Relaxed structures from a DFT study of O on C's site next to P on Si's site in SiC (P63mc)

They can include metastable forms and reference structures, such as a clean host or a free molecule. Learned potentials proposed many of the starting structures, and made any amorphous part.

A periodic cell (C199OPSi199, charge +3), relaxed in HSE06:
400
Lattice="15.3642 0 0 -7.6821 13.3058 0 0 0 20.1129" pbc="T T T"
Si 9.218 0 -0.001
Si 4.609 2.662 -0.002
Si 7.681 2.662 -0.001
Si 10.754 2.662 -0.001
Si -3.073 5.323 -0.001
Si 0.001 5.322 -0.001
Si 3.074 5.322 -0.001
Si 6.145 5.323 -0.002
Si 9.218 5.323 -0.001
Si -1.536 7.984 0
Si 1.538 7.983 0
Si 4.61 7.983 -0.001
Si 7.682 7.983 -0.002
Si 0 10.644 0
Si 3.073 10.644 -0.001
C 3.071 0.001 1.887
C 6.143 0 1.888
C 9.216 0 1.887
C 12.289 0.001 1.885
C 15.362 0.001 1.884
C -1.539 2.663 1.885
C 1.535 2.662 1.886
C 4.608 2.661 1.888
C 7.68 2.661 1.887
C 10.753 2.662 1.886
C -3.075 5.324 1.887
C -0.002 5.324 1.887
C 3.072 5.323 1.886
C 6.145 5.323 1.886
C 9.217 5.324 1.887
C -4.61 7.986 1.888
C -1.539 7.987 1.89
C 1.535 7.984 1.888
C 4.609 7.984 1.886
C 7.682 7.985 1.888
C -6.148 10.646 1.887
C -3.076 10.647 1.889
C -0.004 10.645 1.89
C 3.07 10.645 1.887
C 6.144 10.645 1.886
Si -0.003 1.777 2.508
Si 3.07 1.777 2.509
Si 6.145 1.775 2.512
Si 9.217 1.775 2.511
Si 12.289 1.775 2.51
Si -1.538 4.437 2.51
Si 1.535 4.438 2.51
Si 4.609 4.436 2.511
Si 7.681 4.436 2.511
Si 10.753 4.436 2.511
Si -3.075 7.097 2.511
Si -0.001 7.098 2.511
Si 3.072 7.097 2.511
Si 6.144 7.096 2.511
Si 9.217 7.097 2.512
Si -4.613 9.759 2.507
Si -1.541 9.76 2.513
Si 1.535 9.758 2.511
Si 4.607 9.758 2.51
Si 7.679 9.758 2.509
Si -6.15 12.421 2.506
Si -3.076 12.422 2.507
Si -0.001 12.42 2.511
Si 3.071 12.42 2.51
Si 6.142 12.42 2.508
C -0.004 1.778 4.404
C 3.068 1.777 4.41
C 6.143 1.772 4.412
C 9.216 1.775 4.406
C 12.288 1.776 4.405
C -1.539 4.439 4.406
C 1.534 4.439 4.406
C 4.608 4.435 4.407
C 7.681 4.436 4.408
C 10.753 4.437 4.406
C -3.075 7.1 4.41
C -0.004 7.101 4.41
C 3.071 7.097 4.407
C 6.145 7.097 4.407
C 9.219 7.1 4.412
C -4.616 9.761 4.412
C -1.548 9.764 4.421
C 1.53 9.759 4.41
C 4.604 9.758 4.406
C 7.677 9.76 4.41
C -6.152 12.422 4.407
C -3.079 12.423 4.412
C -0.004 12.419 4.41
C 3.069 12.42 4.406
C 6.14 12.421 4.404
Si 3.063 0.007 5.008
Si 6.146 0 5.02
Si 9.218 0.003 5.021
Si 12.286 0.003 5.02
Si 15.353 0.007 5.015
Si 1.529 2.668 5.018
Si 4.608 2.664 5.021
Si 7.683 2.662 5.023
Si 10.753 2.662 5.022
Si 13.822 2.664 5.02
Si -0.003 5.324 5.02
Si 3.072 5.323 5.022
Si 6.145 5.323 5.023
Si 9.218 5.321 5.023
Si 12.289 5.321 5.021
Si -4.609 7.983 5.02
Si -1.54 7.984 5.02
Si 1.537 7.983 5.021
Si 4.608 7.984 5.022
Si 7.679 7.983 5.021
Si -0.002 10.647 5.02
Si 3.069 10.647 5.02
Si 6.136 10.648 5.018
Si 9.208 10.649 5.008
Si -3.088 10.653 5.011
C 3.059 0.008 6.927
C 9.213 0 6.914
C 12.284 0.003 6.911
C 15.353 0.007 6.91
C 1.53 2.669 6.91
C 4.606 2.658 6.915
C 7.679 2.659 6.915
C 10.751 2.663 6.912
C 13.822 2.666 6.911
C -3.076 5.327 6.914
C -0.004 5.329 6.913
C 3.073 5.322 6.913
C 6.146 5.322 6.914
C 9.219 5.326 6.915
C -4.605 7.992 6.929
C -1.54 7.993 6.925
C 1.537 7.983 6.914
C 4.609 7.984 6.913
C 7.683 7.988 6.915
C -0.01 10.643 6.925
C 3.066 10.645 6.913
C 6.136 10.647 6.91
C 9.204 10.652 6.927
C -1.542 13.297 6.929
C -3.105 10.663 6.954
Si 1.51 0.906 7.527
Si 4.609 0.893 7.528
Si 7.685 0.889 7.538
Si 10.751 0.891 7.538
Si 13.813 0.896 7.536
Si 6.146 3.549 7.537
Si 9.217 3.549 7.538
Si 12.286 3.55 7.538
Si -0.009 3.554 7.535
Si 3.069 3.551 7.536
Si -1.54 6.207 7.532
Si 1.538 6.207 7.537
Si 4.609 6.209 7.538
Si 7.681 6.209 7.537
Si 10.754 6.206 7.538
Si -3.069 8.88 7.512
Si 0.011 8.864 7.533
Si 3.076 8.87 7.537
Si 6.141 8.872 7.536
Si 9.213 8.868 7.528
Si -1.543 11.524 7.512
Si 1.537 11.536 7.532
Si 4.599 11.537 7.535
Si 7.652 11.545 7.527
Si -4.654 11.558 7.459
O -4.815 11.65 9.345
C 4.591 0.845 9.425
C 1.514 0.894 9.425
C 7.668 0.87 9.434
C 10.746 0.89 9.433
C 13.815 0.894 9.43
C 3.07 3.541 9.431
C 6.142 3.539 9.432
C -0.009 3.553 9.43
C 9.216 3.55 9.433
C 12.285 3.554 9.433
C -1.544 6.213 9.431
C 1.54 6.203 9.433
C 4.612 6.208 9.432
C 7.689 6.218 9.432
C 10.763 6.23 9.434
C 0.017 8.861 9.436
C 3.08 8.871 9.433
C 6.151 8.876 9.431
C 9.246 8.908 9.425
C 1.53 11.536 9.431
C 4.601 11.537 9.43
C 7.665 11.548 9.425
C -3.064 8.934 9.461
C -1.586 11.493 9.461
Si 6.141 0.022 10.084
Si 9.22 0.006 10.063
Si 12.282 0.005 10.058
Si 15.336 0.016 10.061
Si 3.03 0.078 10.053
Si 1.526 2.68 10.057
Si 4.604 2.666 10.057
Si 7.68 2.662 10.058
Si 10.751 2.663 10.058
Si 13.818 2.667 10.058
Si 0.009 5.318 10.06
Si 3.08 5.319 10.057
Si 6.146 5.322 10.056
Si 9.217 5.324 10.058
Si 12.287 5.318 10.063
Si -1.46 7.939 10.087
Si 1.567 7.966 10.061
Si 4.616 7.979 10.057
Si 7.675 7.986 10.057
Si 10.733 7.976 10.084
Si 0.077 10.6 10.087
Si 3.081 10.639 10.06
Si 6.125 10.644 10.057
Si 9.13 10.643 10.053
P -2.763 10.466 10.187
C 12.291 0.001 11.94
C 15.362 0.002 11.938
C -1.537 2.661 11.94
C 1.537 2.655 11.937
C 4.611 2.652 11.936
C 7.685 2.658 11.94
C 10.756 2.661 11.941
C -3.07 5.32 11.942
C 0.004 5.315 11.941
C 3.077 5.317 11.94
C 6.15 5.32 11.939
C 9.223 5.321 11.94
C -4.602 7.977 11.944
C -1.524 7.971 11.949
C 1.545 7.979 11.944
C 4.616 7.982 11.94
C 7.691 7.986 11.936
C -3.06 10.637 11.876
C 0.017 10.64 11.949
C 3.081 10.644 11.941
C 6.151 10.648 11.937
C -6.119 10.662 11.905
C -4.611 13.274 11.905
C -1.528 13.303 11.944
C 1.54 13.304 11.942
Si -0.005 1.777 12.576
Si 3.073 1.781 12.566
Si 6.153 1.785 12.58
Si 9.223 1.776 12.578
Si 12.291 1.774 12.576
Si -1.533 4.429 12.578
Si 1.544 4.431 12.577
Si 4.613 4.435 12.574
Si 7.685 4.434 12.575
Si 10.756 4.43 12.578
Si -3.068 7.078 12.586
Si 0.026 7.075 12.588
Si 3.085 7.089 12.578
Si 6.148 7.093 12.574
Si 9.212 7.084 12.58
Si -4.629 9.729 12.567
Si -1.457 9.712 12.606
Si 1.568 9.746 12.588
Si 4.617 9.753 12.577
Si 7.677 9.754 12.566
Si -6.159 12.427 12.576
Si 0.019 12.424 12.586
Si 3.079 12.419 12.578
Si 6.14 12.421 12.576
Si -3.058 12.45 12.567
C -4.6 9.761 14.439
C -3.071 12.409 14.439
C 0.001 1.773 14.461
C 3.075 1.764 14.45
C 6.148 1.77 14.461
C 9.221 1.773 14.464
C 12.293 1.773 14.463
C -1.534 4.434 14.464
C 1.54 4.432 14.462
C 4.613 4.431 14.46
C 7.685 4.433 14.461
C 10.757 4.434 14.464
C -3.069 7.094 14.464
C 0.006 7.093 14.468
C 3.078 7.093 14.464
C 6.151 7.096 14.46
C 9.223 7.096 14.461
C -1.536 9.757 14.462
C 1.542 9.754 14.468
C 4.615 9.756 14.462
C 7.692 9.761 14.45
C -6.144 12.418 14.453
C 0.004 12.416 14.464
C 3.075 12.417 14.464
C 6.147 12.419 14.461
Si 6.152 0 15.087
Si 9.226 0.002 15.092
Si 12.293 0.001 15.09
Si 15.361 0.002 15.088
Si -1.536 2.659 15.09
Si 1.537 2.658 15.086
Si 4.612 2.659 15.086
Si 7.687 2.661 15.09
Si 10.758 2.66 15.09
Si 0.004 5.315 15.093
Si 3.077 5.319 15.089
Si 6.149 5.32 15.088
Si 9.221 5.318 15.09
Si 12.294 5.315 15.092
Si -4.606 7.978 15.087
Si -1.532 7.97 15.096
Si 1.545 7.978 15.095
Si 4.614 7.982 15.089
Si 7.685 7.982 15.086
Si -6.144 10.647 15.084
Si -3.073 10.645 15.089
Si 0.014 10.648 15.096
Si 3.081 10.645 15.093
Si 6.149 10.646 15.086
Si -4.611 13.303 15.084
C 12.293 -0.001 16.971
C -1.535 2.66 16.971
C 1.54 2.659 16.967
C 4.609 2.659 16.967
C 7.683 2.66 16.97
C 10.756 2.661 16.971
C -3.071 5.322 16.971
C 0.002 5.321 16.972
C 3.075 5.321 16.97
C 6.147 5.322 16.969
C 9.22 5.323 16.97
C -4.607 7.986 16.965
C -1.534 7.984 16.971
C 1.539 7.982 16.974
C 4.612 7.982 16.97
C 7.684 7.985 16.967
C -6.141 10.643 16.963
C -3.071 10.644 16.964
C 0.001 10.642 16.971
C 3.075 10.643 16.972
C 6.149 10.643 16.967
C -7.68 13.304 16.967
C -4.606 13.303 16.963
C -1.538 13.303 16.965
C 1.537 13.304 16.971
Si 1.538 0.886 17.598
Si 4.61 0.887 17.599
Si 7.683 0.887 17.6
Si 10.757 0.887 17.602
Si 13.829 0.887 17.601
Si 0.002 3.546 17.601
Si 3.074 3.547 17.6
Si 6.146 3.548 17.6
Si 9.219 3.548 17.602
Si 12.292 3.547 17.602
Si -1.534 6.206 17.603
Si 1.539 6.207 17.603
Si 4.611 6.208 17.601
Si 7.683 6.209 17.6
Si 10.756 6.208 17.6
Si -3.072 8.869 17.601
Si 0.004 8.868 17.604
Si 3.077 8.869 17.603
Si 6.147 8.87 17.6
Si 9.219 8.87 17.599
Si -4.609 11.531 17.599
Si -1.534 11.531 17.601
Si 1.54 11.532 17.603
Si 4.612 11.531 17.601
Si 7.683 11.531 17.598
C 1.537 0.887 19.489
C 4.609 0.886 19.489
C 7.68 0.886 19.49
C 10.754 0.887 19.492
C 13.828 0.887 19.49
C 0.001 3.548 19.491
C 3.073 3.548 19.491
C 6.145 3.548 19.491
C 9.218 3.549 19.492
C 12.291 3.549 19.492
C -1.536 6.211 19.493
C 1.537 6.209 19.493
C 4.61 6.209 19.491
C 7.682 6.21 19.491
C 10.755 6.211 19.49
C -3.073 8.872 19.491
C 0 8.87 19.493
C 3.073 8.87 19.493
C 6.146 8.871 19.491
C 9.219 8.871 19.489
C -4.609 11.532 19.489
C -1.537 11.531 19.491
C 1.535 11.531 19.493
C 4.61 11.531 19.491
C 7.683 11.531 19.489
Si -0.001 0 20.109
Si 3.072 0.001 20.109
Si 6.145 0.001 20.111
Si 12.291 0 20.111
Si -1.537 2.662 20.111
Si 1.537 2.662 20.11
Si -4.61 7.984 20.111
Si -6.147 10.645 20.109
Si -3.074 10.645 20.111
Si 6.145 10.644 20.11

A periodic cell (C199OPSi199, charge +2, net moment 1 μB), relaxed in HSE06:
400
Lattice="15.3642 0 0 -7.6821 13.3058 0 0 0 20.1129" pbc="T T T"
Si 6.145 0 -0.001
Si 9.218 0 0
Si 7.681 2.661 -0.002
Si 10.754 2.662 -0.001
Si -3.073 5.323 0
Si 0.001 5.323 0
Si 3.074 5.322 -0.002
Si 9.218 5.323 -0.002
Si -4.61 7.985 -0.001
Si -1.536 7.985 0.003
Si 1.538 7.983 0.001
Si 4.61 7.983 -0.002
Si -3.073 10.645 0
Si -0.001 10.644 0.003
Si 3.073 10.644 0
C 3.07 0.002 1.887
C 6.142 0 1.889
C 9.215 0.001 1.887
C 12.288 0.002 1.884
C 15.361 0.002 1.883
C 1.534 2.663 1.884
C 4.608 2.662 1.886
C 7.679 2.662 1.886
C 10.752 2.663 1.886
C 13.825 2.664 1.884
C -3.076 5.325 1.887
C -0.003 5.325 1.887
C 3.072 5.323 1.885
C 6.145 5.323 1.885
C 9.217 5.325 1.886
C -4.611 7.987 1.889
C -1.54 7.988 1.892
C 1.534 7.985 1.889
C 4.608 7.984 1.885
C 7.681 7.985 1.886
C -3.077 10.647 1.89
C -0.006 10.645 1.892
C 3.069 10.646 1.887
C 6.143 10.646 1.884
C 9.216 10.646 1.887
Si -0.004 1.778 2.508
Si 3.07 1.778 2.508
Si 6.144 1.775 2.513
Si 9.216 1.776 2.512
Si 12.288 1.776 2.511
Si -1.539 4.438 2.511
Si 1.534 4.439 2.51
Si 4.608 4.437 2.511
Si 7.68 4.436 2.512
Si 10.753 4.437 2.512
Si -3.075 7.098 2.514
Si -0.003 7.099 2.514
Si 3.071 7.097 2.512
Si 6.144 7.097 2.511
Si 9.217 7.098 2.513
Si -4.613 9.76 2.512
Si -1.543 9.762 2.52
Si 1.533 9.759 2.514
Si 4.605 9.758 2.51
Si 7.677 9.759 2.508
Si -6.151 12.422 2.506
Si -3.077 12.421 2.512
Si -0.003 12.42 2.514
Si 3.069 12.42 2.511
Si 6.141 12.421 2.508
C -0.006 1.78 4.403
C 3.067 1.781 4.406
C 6.142 1.773 4.411
C 9.215 1.775 4.407
C 12.287 1.777 4.405
C -1.54 4.44 4.406
C 1.532 4.442 4.404
C 4.607 4.437 4.406
C 7.68 4.437 4.407
C 10.752 4.438 4.407
C -3.076 7.101 4.411
C -0.006 7.103 4.41
C 3.07 7.098 4.406
C 6.143 7.098 4.406
C 9.217 7.101 4.411
C -4.618 9.763 4.416
C -1.552 9.767 4.428
C 1.528 9.76 4.41
C 4.602 9.758 4.404
C 7.673 9.76 4.406
C -6.155 12.424 4.404
C -3.082 12.424 4.416
C -0.006 12.42 4.411
C 3.067 12.42 4.406
C 6.138 12.422 4.403
Si 3.061 0.011 5.008
Si 6.144 0.001 5.025
Si 9.215 0.003 5.024
Si 12.284 0.004 5.022
Si 15.351 0.008 5.016
Si 1.528 2.67 5.018
Si 4.606 2.665 5.022
Si 7.681 2.663 5.024
Si 10.751 2.664 5.023
Si 13.821 2.666 5.022
Si -0.005 5.327 5.023
Si 3.07 5.325 5.023
Si 6.144 5.323 5.024
Si 9.217 5.323 5.024
Si 12.288 5.324 5.024
Si -4.611 7.985 5.025
Si -1.542 7.986 5.029
Si 1.534 7.985 5.025
Si 4.606 7.985 5.023
Si 7.677 7.984 5.022
Si -0.005 10.648 5.029
Si 3.066 10.647 5.023
Si 6.133 10.648 5.018
Si 9.203 10.65 5.008
Si -3.092 10.656 5.032
C 3.053 0.018 6.916
C 9.212 0 6.915
C 12.281 0.003 6.911
C 15.349 0.009 6.909
C 1.527 2.674 6.907
C 4.604 2.66 6.914
C 7.678 2.66 6.914
C 10.75 2.664 6.913
C 13.82 2.669 6.911
C -3.076 5.328 6.915
C -0.004 5.331 6.912
C 3.071 5.324 6.912
C 6.145 5.323 6.914
C 9.218 5.326 6.914
C -4.607 7.993 6.926
C -1.543 7.995 6.926
C 1.535 7.984 6.915
C 4.607 7.984 6.912
C 7.681 7.989 6.914
C -0.013 10.645 6.926
C 3.063 10.644 6.912
C 6.13 10.647 6.907
C 9.193 10.653 6.916
C -1.543 13.299 6.926
C -3.117 10.67 6.978
Si 1.506 0.913 7.527
Si 4.606 0.891 7.527
Si 7.681 0.888 7.54
Si 10.747 0.892 7.54
Si 13.81 0.898 7.536
Si 6.144 3.549 7.537
Si -0.011 3.559 7.537
Si 3.067 3.553 7.537
Si 9.215 3.55 7.54
Si 12.284 3.553 7.54
Si -1.54 6.21 7.54
Si 1.536 6.21 7.54
Si 4.608 6.21 7.539
Si 7.681 6.211 7.537
Si 10.753 6.21 7.54
Si -3.073 8.877 7.541
Si 0.006 8.867 7.544
Si 3.073 8.871 7.54
Si 6.139 8.873 7.537
Si 9.214 8.872 7.527
Si -1.542 11.529 7.541
Si 1.534 11.534 7.54
Si 4.595 11.537 7.537
Si 7.645 11.546 7.527
Si -4.677 11.571 7.469
O -4.964 11.737 9.274
C 4.584 0.837 9.422
C 1.5 0.915 9.424
C 7.668 0.871 9.435
C 10.744 0.891 9.433
C 13.808 0.899 9.43
C 3.07 3.542 9.431
C 6.14 3.537 9.431
C -0.011 3.556 9.43
C 9.214 3.551 9.433
C 12.282 3.556 9.433
C -1.533 6.203 9.435
C 1.542 6.203 9.434
C 4.613 6.207 9.432
C 7.69 6.22 9.431
C 10.762 6.23 9.435
C 0.019 8.86 9.441
C 3.081 8.869 9.434
C 6.15 8.876 9.431
C 9.249 8.918 9.422
C 1.544 11.532 9.435
C 4.598 11.538 9.43
C 7.64 11.55 9.424
C -3.028 8.88 9.469
C -1.522 11.489 9.469
Si 3.01 0.079 10.039
Si 9.119 10.66 10.039
Si 6.141 0 10.074
Si 9.218 0 10.061
Si 12.278 0.005 10.057
Si 15.329 0.02 10.057
Si 1.521 2.686 10.056
Si 4.602 2.657 10.054
Si 7.68 2.658 10.057
Si 10.75 2.664 10.058
Si 13.817 2.67 10.057
Si -3.073 5.323 10.061
Si 0.007 5.319 10.06
Si 3.08 5.319 10.056
Si 6.147 5.322 10.055
Si 9.22 5.326 10.057
Si -1.479 7.946 10.081
Si -4.611 7.988 10.074
Si 1.56 7.97 10.062
Si 4.616 7.979 10.056
Si 7.682 7.992 10.054
Si 0.062 10.614 10.081
Si 3.079 10.64 10.06
Si 6.116 10.646 10.056
P -2.834 10.507 10.164
C 12.29 0.001 11.94
C 15.36 0.003 11.936
C 4.612 2.649 11.934
C -1.538 2.662 11.94
C 1.537 2.656 11.938
C 7.685 2.657 11.94
C 10.755 2.661 11.942
C -3.069 5.322 11.943
C 0.008 5.315 11.944
C 3.08 5.316 11.94
C 6.152 5.319 11.938
C 9.224 5.322 11.94
C -4.6 7.982 11.942
C 1.549 7.976 11.946
C 4.619 7.981 11.94
C 7.694 7.987 11.934
C -3.021 10.615 11.932
C 3.084 10.642 11.944
C 6.151 10.647 11.937
C -6.116 10.665 11.896
C -4.611 13.27 11.896
C -1.53 13.299 11.942
C 1.539 13.303 11.943
C -1.517 7.969 11.954
C 0.022 10.635 11.954
Si -0.004 1.778 12.574
Si 3.074 1.773 12.559
Si 6.152 1.776 12.575
Si 9.223 1.773 12.576
Si 12.291 1.775 12.574
Si -1.532 4.432 12.576
Si 1.545 4.431 12.576
Si 4.615 4.432 12.571
Si 7.687 4.433 12.573
Si 10.758 4.432 12.576
Si -3.061 7.085 12.582
Si 0.023 7.079 12.586
Si 3.086 7.089 12.576
Si 6.152 7.094 12.571
Si 9.221 7.09 12.575
Si -4.608 9.742 12.562
Si -1.473 9.721 12.609
Si 1.563 9.747 12.586
Si 4.617 9.753 12.576
Si 7.684 9.757 12.559
Si -6.157 12.425 12.569
Si -3.059 12.425 12.562
Si 0.015 12.415 12.582
Si 3.078 12.417 12.576
Si 6.141 12.421 12.574
C 3.077 1.761 14.447
C -4.598 9.761 14.443
C 7.695 9.761 14.447
C -3.07 12.408 14.443
C 0.002 1.773 14.46
C 6.15 1.769 14.46
C 9.222 1.771 14.463
C 12.294 1.773 14.463
C -1.532 4.434 14.464
C 1.543 4.43 14.463
C 4.615 4.429 14.459
C 7.687 4.433 14.461
C 10.759 4.434 14.463
C -3.066 7.095 14.465
C 0.01 7.09 14.47
C 3.081 7.092 14.464
C 6.154 7.095 14.459
C 9.225 7.096 14.46
C -1.523 9.75 14.477
C 1.547 9.752 14.47
C 4.617 9.755 14.463
C -6.143 12.417 14.451
C 0.005 12.414 14.465
C 3.076 12.416 14.464
C 6.148 12.418 14.46
Si -0.001 0.001 15.084
Si 9.225 -0.001 15.09
Si 12.293 0 15.088
Si -1.535 2.66 15.088
Si 1.539 2.656 15.083
Si 4.613 2.656 15.082
Si 7.687 2.659 15.087
Si 10.758 2.66 15.088
Si -3.069 5.318 15.09
Si 0.006 5.315 15.091
Si 3.079 5.318 15.088
Si 6.151 5.319 15.085
Si 9.223 5.319 15.087
Si -4.603 7.98 15.084
Si -1.527 7.971 15.098
Si 1.547 7.978 15.094
Si 4.617 7.981 15.088
Si 7.688 7.983 15.082
Si -6.14 10.646 15.081
Si -3.064 10.64 15.087
Si 0.015 10.643 15.098
Si 3.082 10.643 15.091
Si 6.152 10.645 15.083
Si -4.607 13.3 15.081
Si -1.53 13.302 15.084
C 12.294 -0.001 16.97
C -1.534 2.66 16.97
C 1.541 2.658 16.966
C 4.61 2.658 16.965
C 7.683 2.659 16.969
C 10.757 2.66 16.971
C -3.07 5.322 16.972
C 0.004 5.32 16.973
C 3.076 5.32 16.97
C 6.148 5.321 16.968
C 9.221 5.322 16.969
C -4.606 7.986 16.966
C -1.532 7.981 16.976
C 1.541 7.981 16.975
C 4.613 7.982 16.97
C 7.686 7.985 16.965
C -6.14 10.644 16.963
C -3.069 10.643 16.967
C 0.005 10.643 16.976
C 3.077 10.643 16.973
C 6.151 10.643 16.966
C -7.679 13.304 16.967
C -4.606 13.302 16.963
C -1.536 13.302 16.966
C 1.538 13.304 16.972
Si 1.539 0.885 17.597
Si 4.611 0.886 17.598
Si 7.684 0.886 17.6
Si 10.757 0.887 17.601
Si 13.829 0.886 17.599
Si 0.003 3.545 17.6
Si 3.075 3.546 17.599
Si 6.147 3.547 17.598
Si 9.22 3.548 17.6
Si 12.293 3.547 17.601
Si -1.533 6.206 17.605
Si 1.54 6.207 17.603
Si 4.612 6.208 17.6
Si 7.684 6.209 17.598
Si 10.757 6.209 17.6
Si -3.069 8.868 17.602
Si 0.005 8.868 17.606
Si 3.077 8.869 17.603
Si 6.149 8.87 17.599
Si 9.221 8.87 17.598
Si -4.606 11.53 17.598
Si -1.533 11.53 17.602
Si 1.541 11.531 17.605
Si 4.613 11.531 17.6
Si 7.685 11.531 17.597
C 1.537 0.886 19.488
C 4.609 0.886 19.489
C 7.681 0.886 19.491
C 10.754 0.887 19.492
C 13.828 0.887 19.49
C 0.001 3.548 19.491
C 3.073 3.548 19.49
C 6.145 3.548 19.489
C 9.218 3.549 19.491
C 12.291 3.549 19.492
C -1.536 6.21 19.495
C 1.537 6.209 19.493
C 4.61 6.209 19.49
C 7.682 6.21 19.489
C 10.755 6.211 19.491
C -3.073 8.872 19.493
C 0.001 8.87 19.496
C 3.074 8.87 19.493
C 6.147 8.871 19.49
C 9.219 8.871 19.489
C -4.609 11.532 19.49
C -1.537 11.531 19.493
C 1.536 11.531 19.495
C 4.61 11.532 19.491
C 7.683 11.531 19.488
Si -0.001 0.001 20.108
Si 3.073 0.001 20.11
Si 12.291 0 20.11
Si -1.537 2.662 20.11
Si 1.537 2.662 20.11
Si 4.609 2.661 20.11
Si 6.146 5.323 20.11
Si 7.682 7.984 20.11
Si -6.146 10.645 20.11
Si 6.146 10.645 20.11
